Relaxed structures: Fm-3m K2Pt(110) on P21/c As2Se3(010)

4 cells of K2Pt(110) on 3 of As2Se3(010), with [1-11] along [201]; the film is strained by −0.2% and −1.2% in the plane and +0.8% along its normal. The learned potential PET-MAD placed the film on the substrate, for up to three pairs of terminations. DFT then relaxed up to 6 Å on each side of the interface, with the rest of the substrate held and the rest of the film rigid, and the same atoms of each slab alone.

The interface (60 As, 72 K, 36 Pt and 90 Se atoms), relaxed in r2SCAN+rVV10:
258
Lattice="-4.4156 12.1222 0 -12.9189 0 0 0 0 60.48" pbc="T T F"
Se -14.912 10.37 6.947
Se -10.605 10.37 6.947
Se -6.299 10.37 6.947
Se -10.54 4.961 7.102
Se -6.233 4.961 7.102
Se -1.927 4.961 7.102
As -13.372 12.05 7.796
As -9.066 12.05 7.796
As -4.759 12.05 7.796
As -13.285 3.297 7.938
As -8.979 3.297 7.938
As -4.673 3.297 7.938
Se -12.588 7.639 7.995
Se -8.281 7.639 7.995
Se -3.975 7.639 7.995
Se -10.387 1.573 8.935
Se -6.081 1.573 8.935
Se -1.774 1.573 8.935
As -15.48 9.346 9.03
As -11.174 9.346 9.03
As -6.867 9.346 9.03
As -11.174 6.024 9.149
As -6.867 6.024 9.149
As -2.561 6.024 9.149
Se -12.748 11.004 9.854
Se -8.441 11.004 9.854
Se -4.135 11.004 9.854
Se -12.702 4.325 10.031
Se -8.396 4.325 10.031
Se -4.09 4.325 10.031
Se -13.102 7.921 11.931
Se -8.796 7.921 11.931
Se -4.489 7.921 11.931
Se -13.048 1.185 12.216
Se -8.742 1.185 12.216
Se -4.435 1.185 12.216
As -14.61 6.195 12.778
As -10.304 6.195 12.778
As -5.997 6.195 12.778
As -10.311 2.859 12.997
As -6.005 2.859 12.997
As -1.698 2.859 12.997
Se -15.42 10.65 13.043
Se -11.113 10.65 13.043
Se -6.807 10.65 13.043
Se -13.212 4.589 14.003
Se -8.906 4.589 14.003
Se -4.599 4.589 14.003
As -12.519 8.92 14.05
As -8.212 8.92 14.05
As -3.906 8.92 14.05
As -12.402 0.134 14.268
As -8.096 0.134 14.268
As -3.79 0.134 14.268
Se -15.256 7.246 14.831
Se -10.949 7.246 14.831
Se -6.643 7.246 14.831
Se -10.894 1.86 15.116
Se -6.588 1.86 15.116
Se -2.281 1.86 15.116
Se -15.053 10.262 16.922
Se -10.747 10.262 16.922
Se -6.441 10.262 16.922
Se -10.692 4.877 17.207
Se -6.385 4.877 17.207
Se -2.079 4.877 17.207
As -13.545 11.988 17.769
As -9.239 11.988 17.769
As -4.932 11.988 17.769
As -13.428 3.203 17.988
As -9.122 3.203 17.988
As -4.816 3.203 17.988
Se -12.735 7.533 18.034
Se -8.429 7.533 18.034
Se -4.123 7.533 18.034
Se -10.527 1.472 18.994
Se -6.221 1.472 18.994
Se -1.915 1.472 18.994
As -15.636 9.264 19.041
As -11.33 9.264 19.041
As -7.024 9.264 19.041
As -11.337 5.927 19.259
As -7.031 5.927 19.259
As -2.725 5.927 19.259
Se -12.899 10.938 19.822
Se -8.593 10.938 19.822
Se -4.287 10.938 19.822
Se -12.845 4.201 20.107
Se -8.539 4.201 20.107
Se -4.233 4.201 20.107
Se -13.102 7.921 21.913
Se -8.796 7.921 21.913
Se -4.489 7.921 21.913
Se -13.048 1.185 22.198
Se -8.742 1.185 22.198
Se -4.435 1.185 22.198
As -14.61 6.195 22.76
As -10.304 6.195 22.76
As -5.997 6.195 22.76
As -10.311 2.859 22.979
As -6.005 2.859 22.979
As -1.698 2.859 22.979
Se -15.42 10.65 23.025
Se -11.113 10.65 23.025
Se -6.807 10.65 23.025
Se -13.212 4.589 23.985
Se -8.906 4.589 23.985
Se -4.599 4.589 23.985
As -12.519 8.92 24.032
As -8.212 8.92 24.032
As -3.906 8.92 24.032
As -12.402 0.134 24.25
As -8.096 0.134 24.25
As -3.79 0.134 24.25
Se -15.256 7.246 24.813
Se -10.949 7.246 24.813
Se -6.643 7.246 24.813
Se -10.894 1.86 25.098
Se -6.588 1.86 25.098
Se -2.281 1.86 25.098
Se -10.492 10.246 27.021
Se -14.608 4.964 27.064
Se -6.115 4.956 27.104
Se -6.163 10.17 27.075
Se -14.86 10.26 27.056
Se -10.526 5.016 27.412
As -4.551 3.217 27.749
As -13.467 12.019 27.659
As -8.92 11.953 27.745
As -9.012 3.293 27.801
As -4.597 11.912 27.805
As -13.026 3.292 27.87
Se -3.857 7.636 28.218
Se -8.265 7.502 28.34
Se -12.468 7.632 28.64
Se -5.927 1.52 28.799
Se -1.631 1.532 28.802
Se -10.397 1.555 28.893
As -2.418 5.95 29.099
As -6.808 9.258 29.193
As -11.023 9.465 29.22
As -6.651 5.835 29.258
As -15.414 9.213 29.61
Se -12.655 11.188 29.83
Se -3.938 4.206 29.866
As -11.055 5.957 29.869
Se -4.098 10.986 30
Se -7.933 3.904 30.127
Se -12.713 4.15 30.148
Se -8.154 11.204 30.098
K -13.247 1.317 31.813
Pt -15.801 8.727 31.891
K -6.317 0.286 32.024
K -10.288 2.97 32.088
K -8.302 6.499 32.105
K -12.673 8.984 32.139
K -14.704 5.776 32.212
Pt -11.462 6.097 32.21
Pt -7.529 12.064 32.282
Pt -7.254 3.396 32.421
K -5.921 9.432 32.365
K -4.193 2.859 32.634
K -14.982 10.763 34.586
Pt -11.591 1.631 34.787
Pt -11.756 10.691 34.809
Pt -2.881 4.589 34.948
K -3.998 7.584 34.92
K -10.484 7.719 34.946
Pt -7.237 7.785 34.886
K -8.56 10.701 34.939
K -1.825 1.514 35.037
K -8.341 1.639 34.95
K -12.593 4.601 34.971
K -6.19 4.805 35.034
K -12.616 0.112 37.551
K -6.157 0.112 37.551
Pt -2.927 0.112 37.551
K -10.49 3.143 37.551
Pt -7.261 3.143 37.551
K -4.031 3.143 37.551
K -14.824 6.173 37.551
Pt -11.594 6.173 37.551
K -8.364 6.173 37.551
Pt -15.928 9.204 37.551
K -12.698 9.204 37.551
K -6.239 9.204 37.551
Pt -11.553 1.627 40.221
K -8.323 1.627 40.221
K -1.864 1.627 40.221
K -12.657 4.658 40.221
K -6.198 4.658 40.221
Pt -2.968 4.658 40.221
K -10.531 7.688 40.221
Pt -7.301 7.688 40.221
K -4.072 7.688 40.221
K -14.865 10.719 40.221
Pt -11.635 10.719 40.221
K -8.405 10.719 40.221
K -12.616 0.112 42.892
K -6.157 0.112 42.892
Pt -2.927 0.112 42.892
K -10.49 3.143 42.892
Pt -7.261 3.143 42.892
K -4.031 3.143 42.892
K -14.824 6.173 42.892
Pt -11.594 6.173 42.892
K -8.364 6.173 42.892
Pt -15.928 9.204 42.892
K -12.698 9.204 42.892
K -6.239 9.204 42.892
Pt -11.553 1.627 45.562
K -8.323 1.627 45.562
K -1.864 1.627 45.562
K -12.657 4.658 45.562
K -6.198 4.658 45.562
Pt -2.968 4.658 45.562
K -10.531 7.688 45.562
Pt -7.301 7.688 45.562
K -4.072 7.688 45.562
K -14.865 10.719 45.562
Pt -11.635 10.719 45.562
K -8.405 10.719 45.562
K -12.616 0.112 48.233
K -6.157 0.112 48.233
Pt -2.927 0.112 48.233
K -10.49 3.143 48.233
Pt -7.261 3.143 48.233
K -4.031 3.143 48.233
K -14.824 6.173 48.233
Pt -11.594 6.173 48.233
K -8.364 6.173 48.233
Pt -15.928 9.204 48.233
K -12.698 9.204 48.233
K -6.239 9.204 48.233
K -8.323 1.626 50.861
K -1.864 1.626 50.864
K -12.657 4.656 50.861
K -6.198 4.657 50.864
K -10.532 7.687 50.864
K -4.071 7.687 50.861
K -14.865 10.718 50.864
K -8.405 10.717 50.861
Pt -11.556 1.627 50.959
Pt -2.971 4.657 50.959
Pt -7.304 7.688 50.959
Pt -11.638 10.718 50.959
Pt -2.928 0.107 53.416
Pt -7.262 3.137 53.416
Pt -11.595 6.168 53.416
Pt -15.929 9.198 53.416
K -12.662 0.039 53.558
K -6.103 0.18 53.559
K -4.077 3.069 53.558
K -10.437 3.211 53.559
K -8.411 6.1 53.558
K -14.77 6.241 53.559
K -12.744 9.13 53.558
K -6.185 9.272 53.559

The strained slab of Fm-3m K2Pt(110) alone (72 K and 36 Pt atoms), relaxed in r2SCAN+rVV10:
108
Lattice="-4.4156 12.1222 0 -12.9189 0 0 0 0 34.56" pbc="T T F"
K -12.645 0.058 6.614
K -6.082 0.197 6.616
K -4.063 3.091 6.616
K -10.417 3.234 6.634
K -8.385 6.119 6.607
K -14.742 6.268 6.642
K -12.731 9.156 6.612
K -6.174 9.295 6.627
Pt -2.908 0.127 6.762
Pt -7.242 3.152 6.76
Pt -11.569 6.197 6.76
Pt -15.918 9.223 6.76
Pt -11.544 1.645 9.228
Pt -2.957 4.672 9.228
Pt -7.292 7.699 9.224
Pt -11.624 10.735 9.224
K -8.312 1.635 9.318
K -1.849 1.646 9.316
K -12.643 4.678 9.309
K -6.183 4.672 9.314
K -10.516 7.705 9.318
K -4.065 7.7 9.316
K -14.851 10.74 9.32
K -8.394 10.726 9.318
K -12.607 0.127 11.945
K -6.147 0.127 11.945
Pt -2.918 0.127 11.945
K -10.481 3.158 11.945
Pt -7.251 3.158 11.945
K -4.022 3.158 11.945
K -14.815 6.188 11.945
Pt -11.585 6.188 11.945
K -8.355 6.188 11.945
Pt -15.919 9.219 11.945
K -12.689 9.219 11.945
K -6.229 9.219 11.945
Pt -11.544 1.643 14.616
K -8.314 1.643 14.616
K -1.855 1.643 14.616
K -12.648 4.673 14.616
K -6.189 4.673 14.616
Pt -2.959 4.673 14.616
K -10.522 7.704 14.616
Pt -7.292 7.704 14.616
K -4.063 7.704 14.616
K -14.856 10.734 14.616
Pt -11.626 10.734 14.616
K -8.396 10.734 14.616
K -12.607 0.127 17.286
K -6.147 0.127 17.286
Pt -2.918 0.127 17.286
K -10.481 3.158 17.286
Pt -7.251 3.158 17.286
K -4.022 3.158 17.286
K -14.815 6.188 17.286
Pt -11.585 6.188 17.286
K -8.355 6.188 17.286
Pt -15.919 9.219 17.286
K -12.689 9.219 17.286
K -6.229 9.219 17.286
Pt -11.544 1.643 19.956
K -8.314 1.643 19.956
K -1.855 1.643 19.956
K -12.648 4.673 19.956
K -6.189 4.673 19.956
Pt -2.959 4.673 19.956
K -10.522 7.704 19.956
Pt -7.292 7.704 19.956
K -4.063 7.704 19.956
K -14.856 10.734 19.956
Pt -11.626 10.734 19.956
K -8.396 10.734 19.956
K -12.607 0.127 22.627
K -6.147 0.127 22.627
Pt -2.918 0.127 22.627
K -10.481 3.158 22.627
Pt -7.251 3.158 22.627
K -4.022 3.158 22.627
K -14.815 6.188 22.627
Pt -11.585 6.188 22.627
K -8.355 6.188 22.627
Pt -15.919 9.219 22.627
K -12.689 9.219 22.627
K -6.229 9.219 22.627
K -8.314 1.641 25.255
K -1.855 1.642 25.258
K -12.647 4.671 25.255
K -6.189 4.672 25.258
K -10.522 7.703 25.258
K -4.062 7.702 25.255
K -14.856 10.733 25.258
K -8.396 10.733 25.255
Pt -11.547 1.642 25.353
Pt -2.962 4.672 25.353
Pt -7.295 7.703 25.353
Pt -11.629 10.733 25.353
Pt -2.919 0.122 27.81
Pt -7.253 3.152 27.81
Pt -11.586 6.183 27.81
Pt -15.92 9.214 27.81
K -12.653 0.054 27.953
K -6.094 0.195 27.953
K -4.068 3.084 27.953
K -10.427 3.226 27.953
K -8.402 6.115 27.953
K -14.761 6.256 27.953
K -12.735 9.145 27.953
K -6.176 9.287 27.953
